Relaxed structures from a DFT study of H2 adsorbed on Ru(0001) precovered with 1.9 dmbd per nm²

They can include metastable forms and reference structures, such as a clean host or a free molecule. Learned potentials proposed many of the starting structures, and made any amorphous part.

A slab (C18H32Ru100), relaxed in rev-vdW-DF2 with the first 50 atoms held:
150
Lattice="13.5531 0 0 -6.7765 11.7373 0 0 0 25" pbc="T T F"
Ru 0 1.565 6
Ru 2.711 1.565 6
Ru 5.421 1.565 6
Ru 8.132 1.565 6
Ru 10.842 1.565 6
Ru -1.355 3.912 6
Ru 1.355 3.912 6
Ru 4.066 3.912 6
Ru 6.777 3.912 6
Ru 9.487 3.912 6
Ru -2.711 6.26 6
Ru 0 6.26 6
Ru 2.711 6.26 6
Ru 5.421 6.26 6
Ru 8.132 6.26 6
Ru -4.066 8.607 6
Ru -1.355 8.607 6
Ru 1.355 8.607 6
Ru 4.066 8.607 6
Ru 6.776 8.607 6
Ru -5.421 10.955 6
Ru -2.711 10.955 6
Ru 0 10.955 6
Ru 2.711 10.955 6
Ru 5.421 10.955 6
Ru 1.355 0.782 8.138
Ru 4.066 0.782 8.138
Ru 6.777 0.782 8.138
Ru 9.487 0.782 8.138
Ru 12.198 0.782 8.138
Ru 0 3.13 8.138
Ru 2.711 3.13 8.138
Ru 5.421 3.13 8.138
Ru 8.132 3.13 8.138
Ru 10.843 3.13 8.138
Ru -1.355 5.477 8.138
Ru 1.355 5.477 8.138
Ru 4.066 5.477 8.138
Ru 6.777 5.477 8.138
Ru 9.487 5.477 8.138
Ru -2.711 7.825 8.138
Ru 0 7.825 8.138
Ru 2.711 7.825 8.138
Ru 5.421 7.825 8.138
Ru 8.132 7.825 8.138
Ru -4.066 10.172 8.138
Ru -1.355 10.172 8.138
Ru 1.355 10.172 8.138
Ru 4.066 10.172 8.138
Ru 6.777 10.172 8.138
Ru 4.061 3.911 10.225
Ru -2.718 6.27 10.223
Ru 2.709 10.964 10.233
Ru 10.851 1.547 10.285
Ru -0.006 1.566 10.293
Ru 2.729 1.566 10.284
Ru 5.428 1.572 10.267
Ru 8.129 1.577 10.272
Ru -1.35 3.916 10.268
Ru 1.342 3.914 10.28
Ru 6.771 3.913 10.284
Ru 9.49 3.914 10.287
Ru 8.137 6.247 10.265
Ru 0 6.255 10.265
Ru 2.711 6.263 10.28
Ru 5.43 6.266 10.273
Ru -4.069 8.623 10.269
Ru -1.346 8.598 10.283
Ru 1.355 8.603 10.282
Ru 4.069 8.614 10.285
Ru 6.771 8.612 10.271
Ru -0.001 10.947 10.27
Ru 5.424 10.947 10.273
Ru -5.414 10.954 10.263
Ru -2.706 10.961 10.298
Ru 1.375 0.794 12.316
Ru 6.794 0.774 12.317
Ru 9.468 0.804 12.338
Ru 0.024 3.131 12.322
Ru 2.683 3.142 12.335
Ru 8.16 3.136 12.325
Ru 10.83 3.121 12.318
Ru 9.481 5.442 12.344
Ru 1.363 5.477 12.323
Ru 4.085 5.499 12.348
Ru 6.801 5.479 12.33
Ru 2.747 7.795 12.317
Ru 5.403 7.804 12.325
Ru -2.722 7.854 12.323
Ru -4.057 10.166 12.328
Ru -1.336 10.153 12.316
Ru 1.368 10.177 12.325
Ru 6.803 10.175 12.319
Ru 5.434 3.128 12.409
Ru -1.346 5.471 12.416
Ru 8.1 7.845 12.424
Ru 4.076 10.173 12.426
Ru 4.074 0.742 12.474
Ru 12.246 0.804 12.473
Ru 0.048 7.844 12.493
H 7.86 7.251 13.999
C 4.071 3.708 14.089
C -2.534 6.386 14.077
H 8.271 8.172 14.081
C 2.944 11.07 14.123
H -2.73 7.508 14.245
H 9.522 0.447 14.29
H 3.01 3.312 14.271
C 5.148 2.817 14.531
H 4.117 4.736 14.518
H 10.152 5.838 14.51
C -1.227 5.916 14.536
C 4.268 10.607 14.544
C 3.58 0.782 14.613
C 11.963 1.265 14.602
C 4.89 1.361 14.595
C -0.099 6.872 14.601
C -0.268 8.295 14.615
H 2.091 10.514 14.564
C 5.378 11.584 14.599
H 6.995 0.706 14.652
H 1.504 5.372 14.737
H 7.04 10.136 14.709
H 2.71 1.408 14.837
H 10.979 1.692 14.82
H -1.251 8.728 14.825
H -0.763 1.856 15.003
H -3.272 11.507 15.023
H 0.699 0.088 15.08
H 2.007 7.047 15.086
H 0.556 8.869 15.051
H -0.986 11.186 15.076
C 6.018 0.52 15.154
H 6.33 4.476 15.238
C 1.183 6.329 15.199
C 6.68 11.074 15.18
H 7.189 2.931 15.306
H -2.082 4.086 15.288
H 3.472 8.745 15.284
H 5.238 8.808 15.321
C 6.204 3.403 15.444
H -0.308 4.121 15.371
C -1.214 4.734 15.48
C 4.328 9.409 15.468
H 6.177 0.766 16.222
H 1.04 6.124 16.277
H 6.548 10.85 16.256
H 5.909 3.282 16.505
H -1.266 5.08 16.532
H 4.297 9.734 16.526

A slab (C18H32Ru100), relaxed in rev-vdW-DF2 with the first 50 atoms held:
150
Lattice="13.5531 0 0 -6.7765 11.7373 0 0 0 25" pbc="T T F"
Ru 0 1.565 6
Ru 2.711 1.565 6
Ru 5.421 1.565 6
Ru 8.132 1.565 6
Ru 10.842 1.565 6
Ru -1.355 3.912 6
Ru 1.355 3.912 6
Ru 4.066 3.912 6
Ru 6.777 3.912 6
Ru 9.487 3.912 6
Ru -2.711 6.26 6
Ru 0 6.26 6
Ru 2.711 6.26 6
Ru 5.421 6.26 6
Ru 8.132 6.26 6
Ru -4.066 8.607 6
Ru -1.355 8.607 6
Ru 1.355 8.607 6
Ru 4.066 8.607 6
Ru 6.776 8.607 6
Ru -5.421 10.955 6
Ru -2.711 10.955 6
Ru 0 10.955 6
Ru 2.711 10.955 6
Ru 5.421 10.955 6
Ru 1.355 0.782 8.138
Ru 4.066 0.782 8.138
Ru 6.777 0.782 8.138
Ru 9.487 0.782 8.138
Ru 12.198 0.782 8.138
Ru 0 3.13 8.138
Ru 2.711 3.13 8.138
Ru 5.421 3.13 8.138
Ru 8.132 3.13 8.138
Ru 10.843 3.13 8.138
Ru -1.355 5.477 8.138
Ru 1.355 5.477 8.138
Ru 4.066 5.477 8.138
Ru 6.777 5.477 8.138
Ru 9.487 5.477 8.138
Ru -2.711 7.825 8.138
Ru 0 7.825 8.138
Ru 2.711 7.825 8.138
Ru 5.421 7.825 8.138
Ru 8.132 7.825 8.138
Ru -4.066 10.172 8.138
Ru -1.355 10.172 8.138
Ru 1.355 10.172 8.138
Ru 4.066 10.172 8.138
Ru 6.777 10.172 8.138
Ru 10.837 1.561 10.248
Ru -2.719 6.265 10.226
Ru 2.703 6.259 10.237
Ru -0.001 1.567 10.274
Ru 2.711 1.566 10.268
Ru 5.43 1.562 10.269
Ru 8.132 1.562 10.284
Ru -1.359 3.924 10.275
Ru 1.358 3.924 10.284
Ru 4.066 3.905 10.272
Ru 6.782 3.922 10.277
Ru 9.492 3.906 10.288
Ru 0.001 6.255 10.274
Ru 5.43 6.274 10.28
Ru 8.108 6.259 10.265
Ru -4.049 8.619 10.267
Ru -1.359 8.6 10.288
Ru 1.363 8.61 10.271
Ru 4.057 8.596 10.286
Ru 6.772 8.616 10.255
Ru -5.416 10.952 10.272
Ru -2.713 10.963 10.274
Ru -0.004 10.957 10.27
Ru 2.694 10.961 10.265
Ru 5.425 10.956 10.288
Ru 1.347 0.743 12.324
Ru 9.488 0.78 12.324
Ru 12.208 0.792 12.334
Ru 0.032 3.11 12.345
Ru 2.697 3.12 12.337
Ru 8.134 3.141 12.328
Ru 5.424 3.179 12.333
Ru 1.353 5.476 12.341
Ru 4.072 5.48 12.338
Ru 6.783 5.459 12.336
Ru 9.447 5.466 12.33
Ru -2.689 7.844 12.34
Ru 0.004 7.844 12.319
Ru -1.348 10.132 12.327
Ru -4.066 10.176 12.329
Ru 1.364 10.176 12.319
Ru 6.795 10.22 12.334
Ru 4.065 0.801 12.412
Ru 6.812 0.781 12.437
Ru 10.866 3.126 12.44
Ru 8.122 7.847 12.388
Ru 4.056 10.215 12.354
Ru -1.361 5.509 12.452
Ru 2.67 7.811 12.457
Ru 5.389 7.861 12.453
H 7.958 7.471 14.041
H 8.434 8.322 14.006
C 4.196 2.274 14.126
C -1.332 2.587 14.143
C -2.756 6.028 14.101
C 2.894 6.355 14.113
H 3.765 5.6 14.234
H 9.704 5.662 14.22
C 5.165 9.298 14.15
H -0.243 2.944 14.262
H 5.077 2.966 14.32
H 4.318 10.078 14.26
H 3.286 2.765 14.536
C 11.242 3.604 14.507
C -1.786 5.017 14.51
C 3.273 7.707 14.513
C 4.758 7.955 14.532
C 5.732 0.33 14.626
C 4.376 0.884 14.552
C 6.921 1.124 14.608
H 12.136 1.598 14.633
H 1.995 5.913 14.589
H -2.681 7.026 14.583
H 6.069 9.715 14.633
H -1.571 9.92 14.663
H 6.864 2.194 14.831
H 7.817 0.646 15.013
H 0.119 10.305 15.107
H 2.317 0.72 15.177
C -0.916 10.663 15.172
H -3.578 10.925 15.266
C 3.295 0.274 15.417
H 9.857 2.199 15.4
H 9.28 3.879 15.418
H 5.52 6.127 15.45
H 1.369 8.18 15.43
C 10.175 3.245 15.521
H 0.118 4.729 15.526
H -0.434 6.421 15.456
H 2.543 9.514 15.478
C -0.77 5.379 15.573
C 5.539 7.217 15.602
H 6.591 7.532 15.626
C 2.435 8.421 15.554
H -1.223 10.653 16.236
H 3.508 0.455 16.489
H 10.564 3.371 16.551
H -1.212 5.269 16.582
H 5.102 7.428 16.597
H 2.744 8.12 16.574

A slab (C18H32Ru100), relaxed in rev-vdW-DF2 with the first 50 atoms held:
150
Lattice="13.5531 0 0 -6.7765 11.7373 0 0 0 25" pbc="T T F"
Ru 0 1.565 6
Ru 2.711 1.565 6
Ru 5.421 1.565 6
Ru 8.132 1.565 6
Ru 10.842 1.565 6
Ru -1.355 3.912 6
Ru 1.355 3.912 6
Ru 4.066 3.912 6
Ru 6.777 3.912 6
Ru 9.487 3.912 6
Ru -2.711 6.26 6
Ru 0 6.26 6
Ru 2.711 6.26 6
Ru 5.421 6.26 6
Ru 8.132 6.26 6
Ru -4.066 8.607 6
Ru -1.355 8.607 6
Ru 1.355 8.607 6
Ru 4.066 8.607 6
Ru 6.776 8.607 6
Ru -5.421 10.955 6
Ru -2.711 10.955 6
Ru 0 10.955 6
Ru 2.711 10.955 6
Ru 5.421 10.955 6
Ru 1.355 0.782 8.138
Ru 4.066 0.782 8.138
Ru 6.777 0.782 8.138
Ru 9.487 0.782 8.138
Ru 12.198 0.782 8.138
Ru 0 3.13 8.138
Ru 2.711 3.13 8.138
Ru 5.421 3.13 8.138
Ru 8.132 3.13 8.138
Ru 10.843 3.13 8.138
Ru -1.355 5.477 8.138
Ru 1.355 5.477 8.138
Ru 4.066 5.477 8.138
Ru 6.777 5.477 8.138
Ru 9.487 5.477 8.138
Ru -2.711 7.825 8.138
Ru 0 7.825 8.138
Ru 2.711 7.825 8.138
Ru 5.421 7.825 8.138
Ru 8.132 7.825 8.138
Ru -4.066 10.172 8.138
Ru -1.355 10.172 8.138
Ru 1.355 10.172 8.138
Ru 4.066 10.172 8.138
Ru 6.777 10.172 8.138
Ru -2.72 6.262 10.229
Ru 2.704 10.95 10.231
Ru 0.003 1.563 10.28
Ru 2.715 1.564 10.26
Ru 5.42 1.573 10.265
Ru 8.149 1.572 10.27
Ru 10.837 1.553 10.251
Ru -1.358 3.923 10.278
Ru 1.356 3.918 10.289
Ru 4.063 3.901 10.269
Ru 6.767 3.905 10.294
Ru 9.492 3.906 10.287
Ru -0.001 6.253 10.267
Ru 2.707 6.267 10.287
Ru 5.423 6.253 10.262
Ru 8.119 6.252 10.27
Ru -4.054 8.608 10.267
Ru -1.356 8.599 10.29
Ru 1.369 8.606 10.275
Ru 4.073 8.61 10.274
Ru 6.769 8.612 10.271
Ru -5.42 10.945 10.266
Ru -0.008 10.95 10.268
Ru 5.417 10.946 10.295
Ru -2.714 10.954 10.284
Ru 1.363 0.742 12.322
Ru 6.8 0.764 12.324
Ru 9.472 0.789 12.333
Ru 12.233 0.765 12.327
Ru 2.684 3.14 12.327
Ru 8.156 3.109 12.326
Ru 1.367 5.46 12.325
Ru 4.071 5.464 12.312
Ru 6.775 5.47 12.329
Ru 9.453 5.458 12.333
Ru -2.69 7.841 12.343
Ru 0.001 7.84 12.319
Ru 5.429 7.803 12.316
Ru -1.343 10.139 12.348
Ru -4.09 10.162 12.33
Ru 1.358 10.168 12.326
Ru 6.789 10.204 12.326
Ru 4.077 0.77 12.41
Ru 0.028 3.096 12.355
Ru 5.443 3.149 12.433
Ru -1.356 5.5 12.447
Ru 8.1 7.843 12.419
Ru 4.066 10.158 12.439
Ru 10.867 3.123 12.454
Ru 2.714 7.763 12.476
H 8.456 8.28 14.034
C 5.436 0.125 14.107
C -2.745 6.046 14.098
H 7.867 7.498 14.078
C 2.721 10.66 14.137
C -1.327 2.606 14.157
H 9.716 5.681 14.222
H 6.471 0.564 14.301
H -0.236 2.962 14.269
H 1.646 10.286 14.272
C 11.253 3.628 14.517
C -1.772 5.039 14.508
H -1.343 10.823 14.511
C 4.312 0.946 14.563
C 5.74 3.061 14.606
H -2.671 7.048 14.571
C 2.117 7.747 14.587
C 3.45 8.275 14.602
C 3.759 9.724 14.56
H 2.776 11.67 14.588
H 12.145 1.623 14.655
C 4.473 2.396 14.655
H 2.34 2.949 14.737
H 6.65 2.495 14.829
H 5.528 7.562 14.777
H 1.259 8.394 14.801
H 5.758 4.075 15.018
H 1.999 6.734 14.984
H 4.277 6.329 15.063
C 3.31 3.171 15.231
H 3.482 4.253 15.167
C 4.521 7.391 15.207
H -3.595 10.945 15.157
H 2.259 0.714 15.273
H 5.799 9.757 15.348
C 3.258 0.275 15.416
H 9.856 2.244 15.431
H 9.305 3.931 15.449
H 4.974 11.321 15.354
C 10.192 3.286 15.544
H 0.171 4.794 15.463
H -0.445 6.462 15.456
C 4.825 10.243 15.503
C -0.74 5.407 15.554
H 3.185 2.901 16.297
H 4.599 7.586 16.294
H 3.52 0.354 16.49
H 10.595 3.41 16.568
H -1.149 5.256 16.572
H 4.522 10.078 16.556

A slab (C18H32Ru100), relaxed in rev-vdW-DF2 with the first 50 atoms held:
150
Lattice="13.5531 0 0 -6.7765 11.7373 0 0 0 25" pbc="T T F"
Ru 0 1.565 6
Ru 2.711 1.565 6
Ru 5.421 1.565 6
Ru 8.132 1.565 6
Ru 10.842 1.565 6
Ru -1.355 3.912 6
Ru 1.355 3.912 6
Ru 4.066 3.912 6
Ru 6.777 3.912 6
Ru 9.487 3.912 6
Ru -2.711 6.26 6
Ru 0 6.26 6
Ru 2.711 6.26 6
Ru 5.421 6.26 6
Ru 8.132 6.26 6
Ru -4.066 8.607 6
Ru -1.355 8.607 6
Ru 1.355 8.607 6
Ru 4.066 8.607 6
Ru 6.776 8.607 6
Ru -5.421 10.955 6
Ru -2.711 10.955 6
Ru 0 10.955 6
Ru 2.711 10.955 6
Ru 5.421 10.955 6
Ru 1.355 0.782 8.138
Ru 4.066 0.782 8.138
Ru 6.777 0.782 8.138
Ru 9.487 0.782 8.138
Ru 12.198 0.782 8.138
Ru 0 3.13 8.138
Ru 2.711 3.13 8.138
Ru 5.421 3.13 8.138
Ru 8.132 3.13 8.138
Ru 10.843 3.13 8.138
Ru -1.355 5.477 8.138
Ru 1.355 5.477 8.138
Ru 4.066 5.477 8.138
Ru 6.777 5.477 8.138
Ru 9.487 5.477 8.138
Ru -2.711 7.825 8.138
Ru 0 7.825 8.138
Ru 2.711 7.825 8.138
Ru 5.421 7.825 8.138
Ru 8.132 7.825 8.138
Ru -4.066 10.172 8.138
Ru -1.355 10.172 8.138
Ru 1.355 10.172 8.138
Ru 4.066 10.172 8.138
Ru 6.777 10.172 8.138
Ru 10.839 1.558 10.246
Ru -2.719 6.262 10.228
Ru 1.355 8.617 10.234
Ru 0.001 1.568 10.283
Ru 2.72 1.567 10.273
Ru 5.427 1.567 10.264
Ru 8.13 1.561 10.291
Ru -1.356 3.927 10.279
Ru 1.358 3.921 10.28
Ru 4.064 3.92 10.279
Ru 6.786 3.918 10.278
Ru 9.493 3.905 10.286
Ru 0.002 6.256 10.277
Ru 2.704 6.267 10.276
Ru 5.429 6.262 10.271
Ru 8.118 6.253 10.267
Ru -4.054 8.614 10.268
Ru -1.357 8.6 10.289
Ru 4.066 8.598 10.273
Ru 6.769 8.619 10.265
Ru -5.416 10.95 10.264
Ru 2.714 10.947 10.271
Ru 5.417 10.949 10.297
Ru -2.713 10.961 10.278
Ru -0.018 10.967 10.267
Ru 1.352 0.741 12.32
Ru 9.481 0.787 12.318
Ru 12.226 0.776 12.325
Ru 8.144 3.132 12.329
Ru 5.416 3.187 12.345
Ru 1.382 5.456 12.328
Ru 4.068 5.506 12.327
Ru 6.768 5.459 12.337
Ru 9.45 5.458 12.335
Ru 0.011 7.824 12.336
Ru 5.429 7.8 12.319
Ru -2.68 7.852 12.335
Ru -1.377 10.141 12.321
Ru -4.077 10.17 12.329
Ru 1.343 10.177 12.315
Ru 6.804 10.211 12.321
Ru 4.056 0.787 12.42
Ru 6.799 0.79 12.402
Ru 0.026 3.113 12.353
Ru 10.872 3.122 12.449
Ru 2.713 3.168 12.358
Ru 2.715 7.823 12.43
Ru 8.108 7.85 12.399
Ru -1.359 5.504 12.451
Ru 4.105 10.193 12.475
H 8.409 8.247 14.046
C 4.115 2.369 14.109
C -2.755 6.043 14.1
H 7.897 7.437 14.053
C 1.591 8.734 14.113
C -1.326 2.608 14.156
H 9.704 5.678 14.218
H -0.237 2.974 14.268
H 1.401 9.854 14.251
H 5.026 2.998 14.354
H 3.224 2.935 14.484
C 11.245 3.622 14.513
C -1.787 5.034 14.514
C 2.915 8.293 14.547
C 4.155 0.98 14.584
C 6.7 0.966 14.585
H -2.683 7.043 14.577
H 0.734 8.19 14.562
C 4.014 9.284 14.595
C 3.804 10.705 14.587
C 5.425 0.304 14.707
H 12.154 1.627 14.655
H 6.743 2.037 14.816
H 5.663 7.838 14.755
H 2.815 11.119 14.811
H -2.103 9.985 14.93
H 7.534 0.419 15.038
H 2.048 0.993 15.048
H 4.621 11.299 15.005
H 6.116 9.54 15.053
C 5.316 8.797 15.191
H 2.141 6.418 15.284
H 3.908 6.52 15.344
H -0.368 10.204 15.299
H -3.977 11.142 15.262
C 2.969 0.484 15.381
H 9.852 2.216 15.397
H 9.281 3.897 15.419
C -1.356 10.676 15.356
C 10.174 3.262 15.524
H 0.154 4.791 15.473
H -0.477 6.452 15.495
C 2.982 7.099 15.477
C -0.763 5.393 15.57
H 5.19 8.619 16.277
H -1.6 10.8 16.428
H 3.111 0.698 16.458
H 2.933 7.43 16.533
H 10.56 3.382 16.555
H -1.177 5.219 16.582

A slab (C18H32Ru100), relaxed in rev-vdW-DF2 with the first 50 atoms held:
150
Lattice="13.5531 0 0 -6.7765 11.7373 0 0 0 25" pbc="T T F"
Ru 0 1.565 6
Ru 2.711 1.565 6
Ru 5.421 1.565 6
Ru 8.132 1.565 6
Ru 10.842 1.565 6
Ru -1.355 3.912 6
Ru 1.355 3.912 6
Ru 4.066 3.912 6
Ru 6.777 3.912 6
Ru 9.487 3.912 6
Ru -2.711 6.26 6
Ru 0 6.26 6
Ru 2.711 6.26 6
Ru 5.421 6.26 6
Ru 8.132 6.26 6
Ru -4.066 8.607 6
Ru -1.355 8.607 6
Ru 1.355 8.607 6
Ru 4.066 8.607 6
Ru 6.776 8.607 6
Ru -5.421 10.955 6
Ru -2.711 10.955 6
Ru 0 10.955 6
Ru 2.711 10.955 6
Ru 5.421 10.955 6
Ru 1.355 0.782 8.138
Ru 4.066 0.782 8.138
Ru 6.777 0.782 8.138
Ru 9.487 0.782 8.138
Ru 12.198 0.782 8.138
Ru 0 3.13 8.138
Ru 2.711 3.13 8.138
Ru 5.421 3.13 8.138
Ru 8.132 3.13 8.138
Ru 10.843 3.13 8.138
Ru -1.355 5.477 8.138
Ru 1.355 5.477 8.138
Ru 4.066 5.477 8.138
Ru 6.777 5.477 8.138
Ru 9.487 5.477 8.138
Ru -2.711 7.825 8.138
Ru 0 7.825 8.138
Ru 2.711 7.825 8.138
Ru 5.421 7.825 8.138
Ru 8.132 7.825 8.138
Ru -4.066 10.172 8.138
Ru -1.355 10.172 8.138
Ru 1.355 10.172 8.138
Ru 4.066 10.172 8.138
Ru 6.777 10.172 8.138
Ru 0.002 1.572 10.271
Ru 2.718 1.559 10.278
Ru 5.42 1.562 10.265
Ru 8.135 1.564 10.265
Ru 10.848 1.571 10.264
Ru -1.361 3.913 10.264
Ru 1.353 3.911 10.283
Ru 4.065 3.916 10.282
Ru 6.783 3.924 10.282
Ru 9.503 3.905 10.291
Ru -2.717 6.266 10.266
Ru 0.004 6.273 10.263
Ru 2.721 6.261 10.275
Ru 5.42 6.269 10.264
Ru 8.131 6.265 10.271
Ru -4.062 8.611 10.279
Ru -1.354 8.607 10.283
Ru 1.371 8.602 10.288
Ru 4.063 8.606 10.265
Ru 6.775 8.607 10.277
Ru -5.415 10.958 10.276
Ru -2.704 10.956 10.265
Ru -0.001 10.961 10.275
Ru 2.7 10.967 10.261
Ru 5.426 10.958 10.281
Ru 1.357 0.758 12.322
Ru 9.504 0.752 12.314
Ru 12.205 0.781 12.326
Ru 2.724 3.134 12.317
Ru 5.441 3.183 12.345
Ru 8.132 3.163 12.342
Ru 4.075 5.44 12.33
Ru -1.338 5.541 12.339
Ru 1.357 5.483 12.345
Ru 6.807 5.503 12.325
Ru 9.454 5.499 12.325
Ru -2.719 7.82 12.336
Ru 8.187 7.816 12.335
Ru -0.006 7.866 12.329
Ru -1.35 10.131 12.333
Ru -4.082 10.162 12.328
Ru 1.365 10.19 12.319
Ru 4.065 10.223 12.335
Ru 4.037 0.787 12.436
Ru 6.791 0.794 12.419
Ru 0.008 3.148 12.401
Ru 10.825 3.135 12.436
Ru 2.689 7.83 12.416
Ru 5.434 7.831 12.418
Ru 6.802 10.199 12.357
C 6.665 2.275 14.134
C -0.119 4.685 14.109
C 5.349 9.366 14.111
H 5.773 2.949 14.334
H -1.012 5.354 14.328
H 4.449 10.02 14.338
C -0.246 3.289 14.546
H 0.778 5.204 14.52
H 6.253 9.896 14.498
C 5.166 0.302 14.63
C 6.509 0.879 14.555
C 3.969 1.083 14.612
C 11.982 2.686 14.638
H 7.56 2.787 14.551
C 10.761 3.434 14.608
C 5.252 7.974 14.571
C 2.704 8.065 14.601
H -1.07 9.894 14.643
H 12.603 0.574 14.682
C 3.945 7.348 14.681
H 10.78 4.503 14.837
H 4.602 5.251 14.815
H 2.707 9.136 14.826
H 4.022 2.149 14.854
H 3.08 0.591 15.016
H 9.892 2.924 15.035
H 1.84 7.549 15.031
H 10.894 0.876 15.126
H 1.833 3.185 15.107
H 7.343 7.923 15.106
H -2.756 10.263 15.113
H 8.573 0.729 15.157
C 11.911 1.28 15.191
H 2.888 5.537 15.225
C -1.724 10.631 15.165
H 0.983 1.638 15.271
C 3.897 5.963 15.285
H 6.545 6.35 15.255
H 0.918 10.933 15.283
C 7.6 0.283 15.418
C 0.873 2.725 15.392
C 6.399 7.432 15.394
H -1.877 7.397 15.679
H -1.399 10.612 16.223
H 12.216 1.287 16.256
H 4.178 6.031 16.354
H -1.758 7.339 16.422
H 7.402 0.481 16.49
H 0.694 2.935 16.466
H 6.225 7.62 16.472

A slab (C18H32Ru100), relaxed in rev-vdW-DF2 with the first 50 atoms held:
150
Lattice="13.5531 0 0 -6.7765 11.7373 0 0 0 25" pbc="T T F"
Ru 0 1.565 6
Ru 2.711 1.565 6
Ru 5.421 1.565 6
Ru 8.132 1.565 6
Ru 10.842 1.565 6
Ru -1.355 3.912 6
Ru 1.355 3.912 6
Ru 4.066 3.912 6
Ru 6.777 3.912 6
Ru 9.487 3.912 6
Ru -2.711 6.26 6
Ru 0 6.26 6
Ru 2.711 6.26 6
Ru 5.421 6.26 6
Ru 8.132 6.26 6
Ru -4.066 8.607 6
Ru -1.355 8.607 6
Ru 1.355 8.607 6
Ru 4.066 8.607 6
Ru 6.776 8.607 6
Ru -5.421 10.955 6
Ru -2.711 10.955 6
Ru 0 10.955 6
Ru 2.711 10.955 6
Ru 5.421 10.955 6
Ru 1.355 0.782 8.138
Ru 4.066 0.782 8.138
Ru 6.777 0.782 8.138
Ru 9.487 0.782 8.138
Ru 12.198 0.782 8.138
Ru 0 3.13 8.138
Ru 2.711 3.13 8.138
Ru 5.421 3.13 8.138
Ru 8.132 3.13 8.138
Ru 10.843 3.13 8.138
Ru -1.355 5.477 8.138
Ru 1.355 5.477 8.138
Ru 4.066 5.477 8.138
Ru 6.777 5.477 8.138
Ru 9.487 5.477 8.138
Ru -2.711 7.825 8.138
Ru 0 7.825 8.138
Ru 2.711 7.825 8.138
Ru 5.421 7.825 8.138
Ru 8.132 7.825 8.138
Ru -4.066 10.172 8.138
Ru -1.355 10.172 8.138
Ru 1.355 10.172 8.138
Ru 4.066 10.172 8.138
Ru 6.777 10.172 8.138
Ru -0.009 1.568 10.273
Ru 2.716 1.562 10.281
Ru 5.421 1.562 10.262
Ru 8.116 1.554 10.281
Ru 10.846 1.569 10.271
Ru -1.359 3.913 10.266
Ru 1.351 3.911 10.285
Ru 4.066 3.913 10.285
Ru 6.775 3.919 10.268
Ru 9.49 3.922 10.27
Ru -2.71 6.257 10.261
Ru 0.011 6.263 10.28
Ru 2.711 6.264 10.265
Ru 5.42 6.264 10.269
Ru 8.141 6.257 10.274
Ru -4.072 8.607 10.273
Ru -1.358 8.607 10.281
Ru 1.359 8.606 10.276
Ru 4.072 8.607 10.265
Ru 6.766 8.598 10.287
Ru -5.419 10.957 10.272
Ru -2.709 10.958 10.267
Ru -0.01 10.955 10.273
Ru 2.71 10.967 10.274
Ru 5.427 10.958 10.268
Ru 1.304 0.774 12.329
Ru 9.493 0.799 12.341
Ru 12.236 0.757 12.333
Ru 0.016 3.125 12.332
Ru 8.108 3.127 12.322
Ru 5.419 3.168 12.344
Ru -1.313 5.501 12.331
Ru 1.346 5.45 12.326
Ru 4.068 5.471 12.329
Ru 6.772 5.472 12.31
Ru -0.031 7.824 12.321
Ru 8.147 7.845 12.33
Ru -2.713 7.853 12.321
Ru -4.093 10.148 12.325
Ru -1.366 10.121 12.329
Ru 1.36 10.182 12.341
Ru 4.057 10.226 12.343
Ru 6.808 10.191 12.328
Ru 4.045 0.772 12.438
Ru 6.775 0.763 12.396
Ru 10.836 3.124 12.409
Ru 2.687 3.153 12.359
Ru 9.476 5.505 12.447
Ru 2.707 7.836 12.406
Ru 5.45 7.828 12.429
C 4.087 2.321 14.131
C 9.518 2.517 14.123
C 2.829 9.344 14.12
H 8.488 2.954 14.306
H 3.716 10.022 14.339
H 5.008 2.926 14.383
H 9.534 1.486 14.544
H 3.197 2.897 14.488
C 10.634 3.366 14.548
C 2.979 7.946 14.545
H 1.925 9.847 14.533
C 6.62 0.831 14.564
C 4.084 0.928 14.602
C 10.434 4.821 14.613
H 3.741 5.238 14.632
H -0.993 5.442 14.644
C 9.146 5.447 14.616
C 4.32 7.366 14.624
C 5.531 8.129 14.6
C 5.323 0.202 14.692
H 5.499 9.198 14.832
H 6.671 1.888 14.851
H 8.258 4.856 14.86
H 7.437 0.249 15.008
H 9.114 6.463 15.02
H 6.414 7.63 15.011
H -2.31 9.933 15.004
H 1.975 1.007 15.062
H 5.444 5.572 15.095
H -2.172 6.712 15.095
H 0.906 7.804 15.125
H -0.536 10.028 15.136
H 11.802 1.667 15.182
C -1.964 5.635 15.155
C 4.416 5.953 15.156
H -4.104 11.126 15.243
H -0.86 3.195 15.254
H 1.775 6.268 15.258
C -1.474 10.569 15.331
C 2.877 0.46 15.382
C 11.704 2.739 15.413
C 1.875 7.355 15.396
H -1.796 5.369 16.217
H 4.098 5.935 16.216
H -1.561 10.7 16.428
H 3.027 0.643 16.464
H 11.446 2.844 16.486
H 2.063 7.552 16.47
H -3.703 8.428 18.043
H -2.965 8.29 18.067
